Relaxed crystal structures

La4Ti9Si4O30 (C2/m), relaxed in r2SCAN:
{"group": "C2/m", "cell": {"a": 13.645, "b": 5.741, "c": 15.169, "beta": 111.13}, "sites": [["La", "4i", 0.1083, 0, 0.815], ["La", "4i", 0.3882, 0, 0.8101], ["Ti", "2a", 0, 0, 0], ["Ti", "4i", 0.0968, 0, 0.381], ["Ti", "4i", 0.4401, 0, 0.6165], ["Ti", "8j", 0.1681, 0.2337, 0.6098], ["Si", "4i", 0.2412, 0, 0.1788], ["Si", "4i", 0.3697, 0, 0.0357], ["O", "4i", 0.0776, 0, 0.6337], ["O", "4i", 0.1168, 0, 0.1205], ["O", "4i", 0.2302, 0, 0.3805], ["O", "4i", 0.2788, 0, 0.6337], ["O", "4i", 0.2964, 0, 0.9268], ["O", "4i", 0.3059, 0, 0.108], ["O", "4i", 0.4269, 0, 0.3847], ["O", "8j", 0.0384, 0.251, 0.285], ["O", "8j", 0.0556, 0.2684, 0.9322], ["O", "8j", 0.1157, 0.2471, 0.4745], ["O", "8j", 0.2269, 0.2619, 0.7599]]}

NaTiSi2O6 (C2/c), relaxed in r2SCAN:
{"group": "C2/c", "cell": {"a": 9.719, "b": 8.882, "c": 5.301, "beta": 106.71}, "sites": [["Na", "4e", 0, 0.1985, 0.25], ["Ti", "4e", 0, 0.5947, 0.25], ["Si", "8f", 0.2073, 0.09, 0.7578], ["O", "8f", 0.1179, 0.4178, 0.1486], ["O", "8f", 0.1366, 0.2531, 0.693], ["O", "8f", 0.1479, 0.0086, 0.9842]]}

NiTi2O5 (Cmcm), relaxed in r2SCAN:
{"group": "Cmcm", "cell": {"a": 3.787, "b": 9.559, "c": 9.92}, "sites": [["Ni", "4c", 0, 0.1945, 0.25], ["Ti", "8f", 0, 0.1355, 0.5683], ["O", "4c", 0, 0.7738, 0.25], ["O", "8f", 0, 0.047, 0.1137], ["O", "8f", 0, 0.3159, 0.0633]]}

Al2Ti7O15 (C2/m), relaxed in r2SCAN:
{"group": "C2/m", "cell": {"a": 18.058, "b": 2.968, "c": 9.442, "beta": 98.55}, "sites": [["Al", "4i", 0.1583, 0, 0.7231], ["Ti", "2a", 0, 0, 0], ["Ti", "4i", 0.1886, 0, 0.3845], ["Ti", "4i", 0.3224, 0, 0.9532], ["Ti", "4i", 0.4907, 0, 0.649], ["O", "2c", 0, 0, 0.5], ["O", "4i", 0.0082, 0, 0.2127], ["O", "4i", 0.1876, 0, 0.1859], ["O", "4i", 0.2001, 0, 0.9078], ["O", "4i", 0.2265, 0, 0.6026], ["O", "4i", 0.3817, 0, 0.6061], ["O", "4i", 0.3925, 0, 0.3048], ["O", "4i", 0.4254, 0, 0.992]]}

Ca2TiIrO6 (P21/c), relaxed in r2SCAN:
{"group": "P2_1/c", "cell": {"a": 5.37, "b": 5.498, "c": 9.342, "beta": 124.99}, "sites": [["Ca", "4e", 0.2616, 0.0495, 0.7503], ["Ti", "2a", 0, 0, 0], ["Ir", "2d", 0.5, 0, 0.5], ["O", "4e", 0.1644, 0.0215, 0.2472], ["O", "4e", 0.2456, 0.7104, 0.0442], ["O", "4e", 0.3359, 0.2038, 0.0424]]}

TiSi2O6 (C2/c), relaxed in r2SCAN:
{"group": "C2/c", "cell": {"a": 9.615, "b": 8.731, "c": 5.312, "beta": 109.93}, "sites": [["Ti", "4e", 0, 0.6084, 0.25], ["Si", "8f", 0.2017, 0.0836, 0.7499], ["O", "8f", 0.1166, 0.4303, 0.1332], ["O", "8f", 0.1398, 0.2577, 0.7227], ["O", "8f", 0.1419, -0.0069, 0.9574]]}

Ca2TiIrO6 (P21/c), relaxed in r2SCAN:
{"group": "P2_1/c", "cell": {"a": 7.709, "b": 5.343, "c": 5.476, "beta": 90.43}, "sites": [["Ca", "4e", 0.2432, 0.4912, 0.052], ["Ti", "2a", 0, 0, 0], ["Ir", "2b", 0.5, 0, 0], ["O", "4e", 0.2455, 0.5813, 0.4786], ["O", "4e", 0.5495, 0.688, 0.1931], ["O", "4e", 0.9602, 0.7066, 0.2078]]}

Ca2PtTiO6 (P21/c), relaxed in r2SCAN:
{"group": "P2_1/c", "cell": {"a": 7.703, "b": 5.353, "c": 5.504, "beta": 90.98}, "sites": [["Ca", "4e", 0.2434, 0.487, 0.0564], ["Ti", "2a", 0, 0, 0], ["Pt", "2b", 0.5, 0, 0], ["O", "4e", 0.246, 0.5868, 0.4792], ["O", "4e", 0.5617, 0.6924, 0.1977], ["O", "4e", 0.9614, 0.7085, 0.2089]]}
